Relaxed structures from a DFT study of interstitial O in InGaZnO4 (P2/m)

They can include metastable forms and reference structures, such as a clean host or a free molecule. Learned potentials proposed many of the starting structures, and made any amorphous part.

A periodic cell (Ga24In24O97Zn24, charge -2), relaxed in HSE06:
169
Lattice="-6.6269 -7.6318 8.5523 -6.6422 7.5823 -8.6074 -3.3892 -9.5682 -8.6349" pbc="T T T"
O -9.947 -1.916 -14.887
O -13.335 -5.808 -12.854
O -6.729 -5.808 -12.787
O -11.653 -2.984 -12.754
O -8.332 -2.941 -12.806
O -9.989 -5.813 -12.694
O -10.023 -0.053 -12.741
O -8.311 2.819 -12.658
In -9.993 -2.019 -11.763
In -11.681 -4.863 -11.742
In -8.351 -4.849 -11.696
In -6.684 -1.962 -11.657
In -8.339 0.898 -11.64
O -11.71 -6.761 -10.693
O -6.711 -3.896 -10.677
O -8.367 -1.052 -10.68
O -9.994 -3.923 -10.585
O -8.383 -6.733 -10.532
Zn -5.01 -6.716 -8.752
Ga -13.388 -9.582 -8.66
Zn -11.681 -6.748 -8.709
Ga -10.004 -3.915 -8.652
Zn -6.665 -3.873 -8.69
Ga -11.665 -1.156 -8.693
Zn -8.331 -0.997 -8.699
Ga -6.73 -9.59 -8.575
Ga -8.358 -6.747 -8.588
Ga -5.019 -1 -8.579
Ga -6.669 1.84 -8.595
Ga -8.279 4.729 -8.583
O -13.419 -7.707 -8.451
O -6.735 -7.69 -8.449
O -8.392 -4.863 -8.392
O -10.025 -2.052 -8.405
O -6.688 3.728 -8.393
O -9.97 -7.654 -8.307
O -11.613 -4.81 -8.327
O -4.972 -4.794 -8.333
O -6.619 -1.936 -8.293
O -8.269 0.924 -8.314
O -11.711 -0.947 -6.554
O -13.384 -9.613 -6.486
O -6.729 -9.551 -6.459
O -6.643 1.829 -6.451
O -15.029 -6.769 -6.433
O -8.377 -6.763 -6.443
O -11.606 -6.698 -6.362
O -10.046 -3.892 -6.448
O -3.415 -3.884 -6.434
O -5.045 -1.016 -6.429
O -8.311 4.697 -6.438
O -9.972 -9.536 -6.348
O -4.955 -6.668 -6.336
O -13.24 -3.844 -6.348
O -6.589 -3.835 -6.329
O -8.239 -0.98 -6.333
O -9.742 1.885 -6.283
O -4.919 4.785 -6.301
Ga -14.979 -10.538 -6.203
Ga -8.338 -10.481 -6.156
Ga -11.637 -4.816 -6.16
Zn -11.677 -10.571 -6.088
Zn -5.02 -10.52 -6.115
Zn -13.333 -7.682 -6.073
Ga -9.996 -7.666 -6.141
Ga -3.349 -7.626 -6.083
Zn -8.332 -4.804 -6.08
Ga -4.991 -4.812 -6.053
Ga -6.637 -1.954 -6.132
Zn -10.012 -1.919 -6.121
Ga -8.223 0.897 -6.121
Zn -6.648 -7.635 -5.999
Zn -3.354 -1.96 -6.008
Zn -4.984 0.909 -5.985
Zn -6.628 3.768 -6.046
O -13.297 -1.954 -4.257
O -8.35 -10.464 -4.204
O -9.995 -7.659 -4.199
O -11.64 -4.835 -4.213
O -6.654 -1.946 -4.19
O -8.259 0.894 -4.169
O -9.981 -13.258 -4.148
O -11.643 -10.501 -4.099
O -13.28 -7.666 -4.086
O -8.315 -4.788 -4.103
O -5.011 -4.824 -4.137
O -9.985 -1.926 -4.141
O -11.508 0.886 -4.111
O -6.615 -7.63 -4.018
O -3.355 -1.969 -4.031
O -5.006 0.91 -4.011
In -11.656 -12.446 -3.141
In -8.35 -12.438 -3.14
In -9.991 -9.568 -3.063
In -6.686 -9.597 -3.119
In -11.638 -6.72 -3.054
In -8.321 -6.698 -3.089
In -13.297 -3.863 -3.132
In -9.993 -3.848 -3.125
In -6.67 -3.827 -3.067
In -11.637 -0.986 -3.118
In -8.333 -0.982 -3.106
In -9.959 1.873 -3.096
In -3.358 -3.856 -3.014
In -5.005 -1.005 -3.003
In -1.713 -1.004 -3.004
In -6.651 1.855 -3.024
In -3.37 1.861 -2.958
In -4.997 -6.761 -2.813
O -11.658 -14.394 -2.194
O -6.714 -11.52 -2.114
O -9.98 -5.763 -2.061
O -11.666 -2.9 -2.119
O -8.369 -14.341 -2.043
O -9.991 -11.462 -1.977
O -5.001 -8.868 -2.038
O -11.649 -8.633 -1.973
O -8.345 -8.595 -2.049
O -13.282 -5.762 -1.988
O -6.716 -5.677 -1.982
O -3.307 -5.716 -2.008
O -5.03 -2.913 -2.016
O -8.397 -2.847 -2.03
O -6.692 -0.068 -2.029
O -9.973 -0.037 -1.958
O -1.637 -2.861 -1.925
O -3.378 -0.064 -1.855
O -5.052 -6.96 -0.412
Ga -8.386 -14.341 -0.137
Zn -6.696 -11.511 -0.138
Zn -8.295 -8.547 -0.061
Zn -9.901 -5.75 -0.061
Ga -6.511 -5.659 -0.074
Zn -11.643 -2.89 -0.13
Ga -8.417 -2.829 -0.081
Zn -6.646 -0.041 -0.053
Ga -10.014 -11.481 -0.044
Zn -5.029 -2.943 0.021
O -11.663 -6.756 0.122
Zn -3.471 -5.728 0.067
O -6.866 -3.723 0.053
O -8.409 -12.478 0.167
O -10.033 -9.596 0.162
O -8.402 -0.976 0.2
O -1.683 -0.959 0.225
O -9.952 -15.256 0.265
O -6.64 -9.598 0.285
O -9.96 -3.795 0.273
O -3.217 -3.728 0.302
O -11.6 -0.944 0.273
O -8.103 -6.582 0.427
O -4.944 -0.935 0.356
O -5.257 -5.123 1.191
O -8.288 -8.605 2.202
O -9.954 -5.712 2.198
O -8.339 -2.927 2.184
O -4.865 -2.748 2.318
Ga -6.635 -9.524 2.413
Zn -6.557 -3.924 2.405
Ga -3.307 -3.824 2.4
Zn -8.321 -12.42 2.515
Ga -8.386 -6.733 2.519
Zn -5.022 -6.561 2.515
Ga -9.932 -3.828 2.459
O -6.894 -5.829 2.968
O -8.617 -6.874 4.453
In -6.706 -5.749 5.184
O -6.675 -7.594 6.423
Zn -6.631 -7.579 8.399

A periodic cell (Ga24In24O97Zn24, charge -1, net moment 1 μB), relaxed in HSE06:
169
Lattice="-6.6269 -7.6318 8.5523 -6.6422 7.5823 -8.6074 -3.3892 -9.5682 -8.6349" pbc="T T T"
O -9.965 -1.945 -14.948
Ga -8.357 -2.901 -14.712
O -13.342 -5.798 -12.824
O -8.361 -2.903 -12.774
O -9.983 -0.076 -12.811
O -10.001 -5.756 -12.666
O -6.722 -5.668 -12.731
O -11.642 -2.915 -12.686
O -8.287 2.827 -12.674
In -11.682 -4.837 -11.684
In -10.008 -1.962 -11.658
In -8.324 0.903 -11.686
In -8.366 -4.803 -11.62
In -6.685 -1.949 -11.631
O -11.718 -6.761 -10.7
O -8.365 -1.005 -10.657
O -8.363 -6.734 -10.563
O -6.71 -3.845 -10.629
O -10.021 -3.865 -10.547
Ga -15 -6.771 -8.66
Zn -11.67 -6.744 -8.716
Zn -5.059 -6.745 -8.705
Zn -6.687 -3.848 -8.652
Zn -8.333 -1.001 -8.67
Ga -13.361 -9.62 -8.646
Ga -8.373 -6.738 -8.618
Ga -10.012 -3.882 -8.602
Ga -4.996 -0.977 -8.56
Ga -6.735 1.869 -8.607
O -13.389 -7.738 -8.442
O -6.765 -7.714 -8.412
O -8.406 -4.856 -8.431
O -10.056 -2.001 -8.416
O -6.731 3.744 -8.397
O -9.971 -7.659 -8.328
O -11.611 -4.807 -8.319
O -4.997 -4.822 -8.284
O -6.622 -1.908 -8.273
O -8.311 0.938 -8.278
O -13.383 -9.628 -6.486
O -15.023 -6.777 -6.494
O -8.389 -6.744 -6.472
O -3.385 -3.897 -6.456
O -11.67 -1.057 -6.458
O -6.749 -9.593 -6.427
O -9.952 -9.55 -6.365
O -11.59 -6.709 -6.357
O -13.228 -3.866 -6.385
O -10.018 -3.901 -6.45
O -5.033 -1.007 -6.428
O -6.744 1.867 -6.394
O -8.358 4.701 -6.428
O -4.976 -6.694 -6.312
O -6.618 -3.818 -6.333
O -8.263 -0.953 -6.336
O -9.946 1.894 -6.304
O -4.943 4.797 -6.308
Ga -8.34 -10.537 -6.167
Ga -11.622 -4.828 -6.16
Ga -4.991 -4.797 -6.161
Ga -6.639 -1.921 -6.154
Zn -11.668 -10.533 -6.089
Zn -5.046 -10.513 -6.069
Zn -13.315 -7.692 -6.106
Ga -9.974 -7.671 -6.12
Ga -3.356 -7.647 -6.15
Zn -9.963 -1.955 -6.062
Zn -3.311 -1.946 -6.086
Ga -8.326 0.929 -6.121
Zn -5.003 0.958 -6.082
Zn -6.703 -7.665 -6.024
Zn -8.321 -4.828 -6.017
Zn -6.653 3.788 -6.014
O -8.355 -10.56 -4.235
O -9.977 -7.674 -4.198
O -11.645 -4.816 -4.231
O -4.959 -4.764 -4.244
O -13.203 -2.016 -4.154
O -6.662 -1.923 -4.205
O -8.324 0.906 -4.177
O -10.003 -13.419 -4.148
O -11.654 -10.52 -4.105
O -13.291 -7.684 -4.12
O -9.936 -1.942 -4.075
O -3.334 -1.917 -4.065
O -11.626 0.906 -4.109
O -5.008 0.934 -4.051
O -6.679 -7.624 -4.034
O -8.285 -4.829 -4.034
In -11.67 -12.443 -3.105
In -8.359 -12.447 -3.125
In -10.01 -9.589 -3.118
In -6.683 -9.575 -3.104
In -11.648 -6.734 -3.133
In -4.968 -6.685 -3.139
In -13.273 -3.88 -3.062
In -9.97 -3.86 -3.095
In -6.622 -3.808 -3.13
In -3.33 -3.82 -3.079
In -11.612 -1.011 -3.057
In -8.304 -0.994 -3.056
In -4.982 -0.961 -3.065
In -9.97 1.858 -3.101
In -6.649 1.878 -3.052
In -3.339 1.909 -3.12
In -8.284 -6.694 -2.874
O -11.709 -14.37 -2.131
O -6.712 -11.493 -2.093
O -8.37 -8.735 -2.123
O -10.089 -5.749 -2.12
O -3.333 -5.739 -2.09
O -11.616 -2.935 -2.053
O -4.997 -2.862 -2.072
O -6.673 -0.045 -2.051
O -8.358 -14.355 -1.996
O -10.008 -11.536 -2.01
O -11.641 -8.615 -1.972
O -5.012 -8.591 -1.956
O -13.319 -5.774 -1.998
O -6.398 -5.597 -2.023
O -9.965 -0.034 -1.957
O -3.313 -0.003 -1.951
O -8.299 -2.902 -1.947
O -1.675 -2.859 -1.932
O -8.046 -6.563 -0.587
Zn -10.028 -5.775 -0.156
Ga -10.02 -11.545 -0.06
Zn -6.681 -11.454 -0.102
Zn -8.362 -8.65 -0.149
Ga -6.545 -5.682 -0.065
Zn -3.331 -5.722 -0.115
Zn -11.61 -2.922 -0.073
Zn -4.972 -2.851 -0.098
Zn -6.644 -0.025 -0.067
Ga -5.032 -8.61 -0.015
Ga -8.326 -2.913 -0.009
Ga -1.691 -2.862 0.007
Ga -3.332 -0.009 -0.024
O -8.389 -12.482 0.138
O -10.091 -9.711 0.133
O -11.811 -6.729 0.175
O -5.002 -6.725 0.225
O -6.677 -3.823 0.229
O -8.365 -1.025 0.187
O -1.733 -0.984 0.229
O -9.964 -15.268 0.253
O -6.645 -9.509 0.29
O -9.906 -3.869 0.323
O -3.282 -3.796 0.308
O -11.568 -0.97 0.277
O -4.922 -0.928 0.322
O -9.335 -7.284 0.869
O -6.842 -5.855 1.997
O -8.348 -2.892 2.158
O -4.927 -2.856 2.268
Zn -8.312 -12.419 2.51
Ga -6.592 -9.586 2.505
O -8.176 -8.688 2.527
Ga -8.43 -6.771 2.489
Zn -5.053 -6.69 2.507
Zn -6.666 -3.885 2.501
Ga -9.953 -3.778 2.505
Ga -3.313 -3.812 2.472
O -9.971 -5.602 2.566
O -8.294 -6.696 4.416
In -8.288 -8.614 5.445
In -6.642 -5.743 5.531
O -6.662 -7.66 6.517
Zn -6.633 -7.644 8.496

A periodic cell (Ga24In24O97Zn24, charge +1, net moment 1 μB), relaxed in HSE06:
169
Lattice="-6.6269 -7.6318 8.5523 -6.6422 7.5823 -8.6074 -3.3892 -9.5682 -8.6349" pbc="T T T"
O -9.944 -1.927 -14.949
O -6.792 -5.834 -12.85
O -8.329 -2.924 -12.8
O -9.984 -0.07 -12.754
O -9.994 -5.779 -12.707
O -11.631 -2.913 -12.702
O -8.307 2.802 -12.611
In -11.635 -4.837 -11.699
In -8.38 -4.828 -11.678
In -9.988 -1.971 -11.677
In -6.661 -1.966 -11.644
In -8.326 0.882 -11.625
O -11.691 -6.758 -10.704
O -6.697 -3.913 -10.705
O -8.34 -1.046 -10.654
O -8.373 -6.732 -10.569
O -10.007 -3.869 -10.569
Zn -11.698 -6.716 -8.718
Zn -5.051 -6.706 -8.707
Zn -6.696 -3.884 -8.705
Zn -8.326 -1.033 -8.666
Zn -9.982 1.819 -8.664
Ga -13.362 -9.598 -8.647
Ga -6.703 -9.578 -8.611
Ga -8.362 -6.719 -8.63
Ga -10.039 -3.875 -8.619
Ga -5.017 -1.036 -8.631
Ga -6.668 1.834 -8.582
Ga -8.304 4.714 -8.589
O -13.42 -7.714 -8.484
O -6.753 -7.693 -8.453
O -11.655 -4.775 -8.354
O -8.419 -4.837 -8.442
O -10.064 -1.998 -8.41
O -6.702 3.718 -8.4
O -9.974 -7.649 -8.317
O -6.605 -1.959 -8.323
O -8.264 0.908 -8.296
O -5.067 -4.827 -8.089
O -13.37 -9.606 -6.492
O -6.709 -9.581 -6.514
O -15.029 -6.78 -6.465
O -8.366 -6.725 -6.498
O -10.061 -3.902 -6.47
O -11.711 -1.054 -6.467
O -8.32 4.71 -6.475
O -11.631 -6.673 -6.409
O -5.065 -1.028 -6.41
O -6.693 1.833 -6.44
O -9.907 1.859 -6.381
O -9.949 -9.515 -6.301
O -4.961 -6.716 -6.252
O -3.434 -3.89 -6.255
O -13.272 -3.84 -6.346
O -8.258 -0.984 -6.346
O -4.931 4.781 -6.336
Ga -14.966 -10.54 -6.19
Ga -8.317 -10.506 -6.247
Ga -9.994 -7.613 -6.244
Ga -11.664 -4.801 -6.156
O -6.656 -3.809 -6.25
Zn -11.67 -10.534 -6.146
Zn -5.015 -10.508 -6.076
Zn -13.325 -7.68 -6.076
Ga -3.345 -7.644 -6.085
Zn -8.358 -4.8 -6.053
Zn -9.991 -1.961 -6.078
Ga -6.653 -1.943 -6.1
Ga -8.291 0.9 -6.146
Zn -6.631 3.774 -6.056
Zn -6.686 -7.666 -6.049
Ga -5.087 -4.843 -6.032
Zn -3.359 -1.886 -5.965
Zn -4.997 0.904 -6.041
O -8.278 -10.485 -4.317
O -9.993 -7.529 -4.296
O -9.833 3.705 -4.277
O -11.659 -4.809 -4.212
O -13.297 -1.96 -4.199
O -6.659 -1.932 -4.16
O -8.303 0.903 -4.203
O -9.988 -13.328 -4.122
O -11.588 -10.551 -4.116
O -13.27 -7.683 -4.091
O -6.658 -7.633 -4.065
O -8.314 -4.774 -4.066
O -5.032 -4.81 -4.123
O -9.959 -1.933 -4.091
O -11.597 0.936 -4.083
O -4.968 0.923 -4.054
O -3.314 -1.916 -4.007
In -8.199 -12.472 -3.419
In -9.955 -9.422 -3.414
In -11.791 -12.52 -3.329
In -6.661 -9.555 -3.083
In -11.652 -6.698 -3.076
In -8.313 -6.667 -3.062
In -13.294 -3.862 -3.074
In -9.991 -3.847 -3.087
In -6.671 -3.835 -3.053
In -11.629 -0.994 -3.089
In -8.313 -0.991 -3.082
In -9.937 1.846 -3.061
In -6.64 1.871 -3.078
In -5.008 -6.709 -3.034
In -3.341 -3.839 -3.023
In -4.998 -0.982 -3.043
In -1.666 -0.958 -3.02
In -3.341 1.858 -3.028
O -11.711 -14.337 -2.155
O -6.714 -11.519 -2.169
O -8.394 -8.618 -2.156
O -10.008 -5.76 -2.077
O -11.648 -2.908 -2.082
O -6.674 -0.036 -2.061
O -8.337 -14.26 -2.044
O -9.4 -11.139 -2.031
O -11.572 -8.658 -2.032
O -13.29 -5.779 -1.97
O -3.366 -5.757 -2.034
O -5.024 -2.896 -2.044
O -9.952 -0.045 -1.955
O -5.015 -8.618 -1.948
O -6.666 -5.735 -1.929
O -8.319 -2.884 -1.946
O -1.673 -2.868 -1.914
O -3.334 -0.025 -1.913
O -10.459 -11.75 -1.599
Zn -6.733 -11.472 -0.168
Zn -8.361 -8.651 -0.159
Ga -8.377 -14.316 -0.087
Zn -9.975 -5.784 -0.093
Zn -11.627 -2.896 -0.101
Zn -4.993 -2.889 -0.083
Zn -6.647 -0.013 -0.102
Ga -5.045 -8.624 -0.001
Ga -6.682 -5.772 0.005
Ga -8.323 -2.895 -0.026
O -11.691 -6.794 0.144
O -9.968 -15.228 0.22
O -8.445 -12.448 0.219
O -10.056 -9.657 0.227
O -5.072 -6.742 0.193
O -6.716 -3.87 0.225
O -8.352 -1.015 0.219
O -1.702 -0.984 0.197
O -6.654 -9.548 0.253
O -8.271 -6.718 0.278
O -9.91 -3.828 0.297
O -3.281 -3.796 0.318
O -11.561 -0.957 0.285
O -4.943 -0.943 0.336
Ga -10.066 -11.523 0.389
O -6.702 -5.775 2.149
O -9.91 -5.743 2.213
O -8.358 -2.916 2.203
O -8.265 -8.581 2.268
O -4.891 -2.847 2.325
Ga -9.966 -3.856 2.387
Ga -3.263 -3.835 2.385
Ga -6.664 -9.551 2.466
Ga -8.297 -6.705 2.454
Zn -4.989 -6.697 2.537
Zn -6.635 -3.834 2.485
Zn -8.289 -12.457 2.591
O -8.3 -6.683 4.399
In -6.624 -5.71 5.534
O -6.648 -7.626 6.519
Zn -6.62 -7.608 8.511

A periodic cell (Ga24In24O97Zn24, charge +2), relaxed in HSE06:
169
Lattice="-6.6269 -7.6318 8.5523 -6.6422 7.5823 -8.6074 -3.3892 -9.5682 -8.6349" pbc="T T T"
O -9.945 -1.958 -14.945
Ga -8.377 -2.917 -14.523
O -13.355 -5.807 -12.809
O -6.759 -5.74 -12.831
O -9.987 -0.093 -12.794
O -9.968 -5.737 -12.691
O -11.633 -2.929 -12.687
O -8.349 -2.921 -12.698
O -8.319 2.795 -12.64
In -11.677 -4.841 -11.687
In -8.332 0.881 -11.653
In -8.363 -4.843 -11.575
In -10.012 -1.973 -11.643
In -6.671 -1.942 -11.569
O -11.678 -6.74 -10.711
O -6.7 -3.882 -10.652
O -8.352 -6.755 -10.556
O -8.381 -1.019 -10.63
O -10.028 -3.855 -10.526
Ga -13.254 -9.528 -8.743
Zn -11.662 -6.719 -8.731
Zn -5.079 -6.674 -8.732
Zn -6.688 -3.859 -8.659
Ga -6.784 -9.588 -8.631
Ga -8.376 -6.739 -8.605
Ga -10.027 -3.894 -8.587
Zn -8.316 -0.988 -8.648
Ga -5.012 -0.995 -8.585
Ga -6.665 1.851 -8.589
O -13.397 -7.686 -8.462
O -8.405 -4.856 -8.457
O -6.753 -7.714 -8.419
O -10.096 -1.973 -8.355
O -6.709 3.747 -8.448
Zn -3.702 -9.44 -8.299
O -9.979 -7.658 -8.322
O -11.639 -4.799 -8.308
O -4.982 -4.777 -8.282
O -6.611 -1.922 -8.322
O -8.274 0.954 -8.285
O -13.537 -9.684 -6.691
O -15.011 -6.756 -6.482
O -8.398 -6.747 -6.483
O -10.025 -3.938 -6.491
O -6.677 1.879 -6.455
O -4.948 4.884 -6.461
O -9.983 -9.553 -6.361
O -6.774 -9.596 -6.434
O -11.618 -6.723 -6.362
O -3.399 -3.876 -6.436
O -13.258 -3.843 -6.352
O -5.041 -1.006 -6.449
O -8.219 -0.947 -6.379
O -8.35 4.662 -6.434
O -4.983 -6.662 -6.275
O -6.619 -3.813 -6.35
O -9.919 1.874 -6.308
Ga -8.374 -10.528 -6.167
Ga -9.995 -7.674 -6.165
Ga -11.647 -4.836 -6.168
Zn -9.899 -1.994 -6.178
Zn -11.717 -10.53 -6.147
Zn -13.333 -7.712 -6.116
Zn -6.697 -7.659 -6.073
Ga -3.351 -7.578 -6.096
Ga -5.005 -4.779 -6.138
Ga -6.628 -1.935 -6.131
Zn -3.351 -1.943 -6.061
Ga -8.275 0.939 -6.143
Zn -4.982 0.932 -6.059
Zn -5.124 -10.573 -6.024
Zn -8.315 -4.825 -6.046
O -11.669 -1.09 -6.005
Zn -6.624 3.802 -6.035
O -11.696 -10.49 -4.155
O -8.367 -10.537 -4.223
O -9.982 -7.679 -4.221
O -11.638 -4.834 -4.235
O -5.007 -4.786 -4.189
O -9.734 -2.053 -4.166
O -6.615 -1.956 -4.197
O -8.27 0.924 -4.22
O -10.004 -13.329 -4.147
O -13.304 -7.718 -4.126
O -6.663 -7.658 -4.088
O -8.256 -4.837 -4.07
O -3.349 -1.952 -4.074
O -4.942 0.94 -4.076
O -11.645 0.896 -4.024
In -11.521 -1.18 -3.663
In -11.69 -12.411 -3.168
In -8.354 -12.42 -3.086
In -10.008 -9.579 -3.122
In -6.705 -9.58 -3.14
In -11.64 -6.735 -3.137
In -8.317 -6.738 -3.062
In -5.017 -6.69 -3.136
In -13.301 -3.908 -3.08
In -9.921 -3.911 -3.087
In -6.64 -3.858 -3.051
In -8.22 -0.998 -3.081
In -4.98 -0.986 -3.072
In -1.746 -1.018 -3.074
In -9.938 1.851 -3.065
In -6.627 1.88 -3.085
In -3.326 1.897 -3.074
In -3.354 -3.858 -3.042
O -11.706 -14.341 -2.161
O -11.607 -2.91 -2.231
O -6.706 -11.461 -2.085
O -8.343 -8.657 -2.079
O -9.996 -5.802 -2.088
O -3.389 -5.788 -2.058
O -6.601 -0.029 -2.07
O -8.384 -14.336 -1.991
O -10.029 -11.475 -2.004
O -11.627 -8.617 -1.981
O -5.029 -8.602 -2.014
O -13.282 -5.801 -1.987
O -5.007 -2.9 -2.046
O -9.706 0.018 -1.982
O -6.63 -5.779 -1.931
O -8.277 -2.914 -1.939
O -1.691 -2.872 -1.916
O -3.298 -0.017 -1.936
O -12.071 -0.237 -1.682
O -11.783 -0.759 -0.375
Zn -11.64 -2.969 -0.264
Ga -5.013 -8.607 -0.162
Ga -10.017 -11.483 -0.056
Zn -6.685 -11.451 -0.099
Zn -8.32 -8.616 -0.101
Zn -9.967 -5.766 -0.107
Zn -3.351 -5.758 -0.079
Zn -4.993 -2.892 -0.067
Zn -6.639 -0.016 -0.097
Ga -8.376 -14.312 -0.046
Ga -6.664 -5.774 -0.003
Ga -8.314 -2.91 -0.014
Ga -1.712 -2.91 0.02
O -8.4 -12.439 0.138
O -10.029 -9.607 0.166
O -11.68 -6.745 0.171
O -6.708 -3.896 0.217
O -8.346 -1.019 0.216
O -10.002 -15.178 0.322
O -5.058 -6.795 0.28
O -8.265 -6.682 0.302
O -9.951 -3.803 0.254
O -3.3 -3.834 0.323
O -4.962 -0.951 0.322
O -1.829 -1.035 0.27
O -6.553 -9.486 0.37
O -8.365 -2.905 2.121
O -6.689 -5.77 2.18
O -8.263 -8.567 2.256
O -9.886 -5.691 2.254
O -4.913 -2.839 2.264
Ga -6.667 -9.552 2.427
Ga -9.969 -3.804 2.416
Zn -8.326 -12.406 2.534
Ga -8.288 -6.687 2.451
Zn -4.986 -6.683 2.525
Zn -6.641 -3.814 2.499
Ga -3.318 -3.83 2.488
O -6.766 -9.576 4.433
O -8.254 -6.729 4.432
In -6.64 -5.643 5.461
O -6.805 -7.54 6.814

A periodic cell (Ga24In24O97Zn24, charge +1, net moment 1 μB), relaxed in HSE06:
169
Lattice="-6.6269 -7.6318 8.5523 -6.6422 7.5823 -8.6074 -3.3892 -9.5682 -8.6349" pbc="T T T"
O -9.945 -1.958 -14.945
Ga -8.376 -2.918 -14.525
O -13.354 -5.808 -12.811
O -6.758 -5.74 -12.834
O -9.985 -0.093 -12.794
O -9.968 -5.738 -12.693
O -11.632 -2.929 -12.688
O -8.348 -2.922 -12.698
O -8.316 2.795 -12.642
In -11.676 -4.842 -11.687
In -8.331 0.881 -11.653
In -8.363 -4.844 -11.576
In -10.011 -1.974 -11.643
In -6.67 -1.943 -11.57
O -11.678 -6.742 -10.711
O -6.699 -3.882 -10.651
O -8.353 -6.756 -10.556
O -8.38 -1.02 -10.629
O -10.028 -3.856 -10.526
Ga -13.254 -9.531 -8.742
Zn -11.662 -6.72 -8.731
Zn -5.079 -6.674 -8.733
Zn -6.687 -3.86 -8.66
Ga -6.783 -9.588 -8.632
Ga -8.375 -6.74 -8.605
Ga -10.026 -3.895 -8.588
Zn -8.316 -0.989 -8.648
Ga -5.011 -0.996 -8.585
Ga -6.664 1.851 -8.59
O -13.396 -7.687 -8.464
O -8.404 -4.857 -8.455
O -6.752 -7.714 -8.418
O -10.095 -1.974 -8.355
O -6.709 3.746 -8.448
Zn -3.704 -9.439 -8.298
O -9.978 -7.659 -8.321
O -11.638 -4.8 -8.308
O -4.981 -4.777 -8.281
O -6.61 -1.922 -8.32
O -8.274 0.953 -8.285
O -13.534 -9.685 -6.692
O -15.009 -6.757 -6.483
O -8.396 -6.748 -6.482
O -10.023 -3.939 -6.492
O -6.677 1.879 -6.456
O -4.948 4.883 -6.468
O -9.981 -9.554 -6.362
O -6.773 -9.597 -6.436
O -11.617 -6.724 -6.362
O -3.397 -3.876 -6.436
O -13.256 -3.845 -6.354
O -6.618 -3.814 -6.35
O -5.04 -1.006 -6.45
O -8.218 -0.947 -6.38
O -8.349 4.662 -6.436
O -4.981 -6.662 -6.275
O -9.918 1.873 -6.309
Ga -8.373 -10.529 -6.167
Ga -9.994 -7.676 -6.166
Ga -11.645 -4.837 -6.168
Zn -9.897 -1.995 -6.179
Zn -11.717 -10.529 -6.147
Zn -13.331 -7.715 -6.116
Zn -6.694 -7.66 -6.075
Ga -3.35 -7.579 -6.096
Ga -5.004 -4.779 -6.139
Ga -6.626 -1.935 -6.133
Zn -3.349 -1.943 -6.062
Ga -8.275 0.938 -6.144
Zn -4.98 0.932 -6.061
Zn -5.12 -10.573 -6.025
Zn -8.314 -4.826 -6.047
O -11.667 -1.091 -6.008
Zn -6.622 3.802 -6.037
O -11.693 -10.49 -4.156
O -8.365 -10.538 -4.225
O -9.98 -7.679 -4.222
O -11.635 -4.834 -4.234
O -5.006 -4.786 -4.19
O -9.731 -2.055 -4.168
O -6.613 -1.957 -4.198
O -8.269 0.922 -4.221
O -10.002 -13.328 -4.149
O -13.303 -7.718 -4.127
O -6.661 -7.659 -4.09
O -8.255 -4.838 -4.071
O -3.348 -1.953 -4.076
O -4.942 0.939 -4.078
O -11.644 0.894 -4.026
In -11.518 -1.181 -3.662
In -11.69 -12.412 -3.169
In -8.353 -12.421 -3.086
In -10.007 -9.58 -3.122
In -6.704 -9.581 -3.14
In -11.639 -6.736 -3.137
In -8.315 -6.739 -3.062
In -5.015 -6.691 -3.137
In -13.299 -3.907 -3.079
In -9.92 -3.912 -3.085
In -6.639 -3.858 -3.052
In -8.22 -0.999 -3.081
In -4.978 -0.986 -3.072
In -1.744 -1.018 -3.076
In -9.938 1.849 -3.065
In -6.626 1.879 -3.086
In -3.325 1.897 -3.076
In -3.352 -3.858 -3.043
O -11.707 -14.34 -2.161
O -11.606 -2.908 -2.228
O -6.705 -11.462 -2.084
O -8.342 -8.658 -2.079
O -9.995 -5.803 -2.087
O -3.389 -5.787 -2.058
O -6.602 -0.03 -2.07
O -8.383 -14.337 -1.991
O -10.028 -11.476 -2.003
O -11.626 -8.618 -1.98
O -5.029 -8.602 -2.014
O -13.282 -5.802 -1.986
O -5.007 -2.9 -2.046
O -9.709 0.013 -1.982
O -6.629 -5.78 -1.931
O -8.275 -2.914 -1.94
O -1.691 -2.872 -1.917
O -3.299 -0.017 -1.937
O -12.075 -0.233 -1.682
O -11.787 -0.755 -0.373
Zn -11.639 -2.964 -0.259
Ga -5.011 -8.608 -0.162
Ga -10.015 -11.483 -0.057
Zn -6.684 -11.452 -0.099
Zn -8.318 -8.618 -0.101
Zn -9.967 -5.766 -0.106
Zn -3.35 -5.759 -0.079
Zn -4.992 -2.893 -0.067
Zn -6.638 -0.017 -0.096
Ga -8.374 -14.313 -0.047
Ga -6.662 -5.775 -0.003
Ga -8.312 -2.91 -0.014
Ga -1.711 -2.911 0.019
O -8.399 -12.439 0.139
O -10.028 -9.608 0.167
O -11.679 -6.746 0.172
O -6.706 -3.897 0.217
O -8.342 -1.02 0.215
O -10.002 -15.177 0.322
O -5.057 -6.795 0.28
O -8.263 -6.684 0.301
O -9.949 -3.805 0.252
O -3.299 -3.835 0.322
O -4.961 -0.952 0.321
O -1.829 -1.037 0.267
O -6.551 -9.488 0.37
O -8.363 -2.905 2.119
O -6.688 -5.77 2.178
O -8.261 -8.568 2.253
O -9.885 -5.693 2.25
O -4.911 -2.84 2.261
Ga -6.665 -9.554 2.426
Ga -8.287 -6.688 2.449
Ga -9.969 -3.805 2.413
Zn -8.324 -12.407 2.533
Zn -4.984 -6.684 2.524
Zn -6.64 -3.814 2.498
Ga -3.317 -3.831 2.487
O -6.764 -9.577 4.43
O -8.255 -6.729 4.428
In -6.641 -5.643 5.458
O -6.809 -7.536 6.812
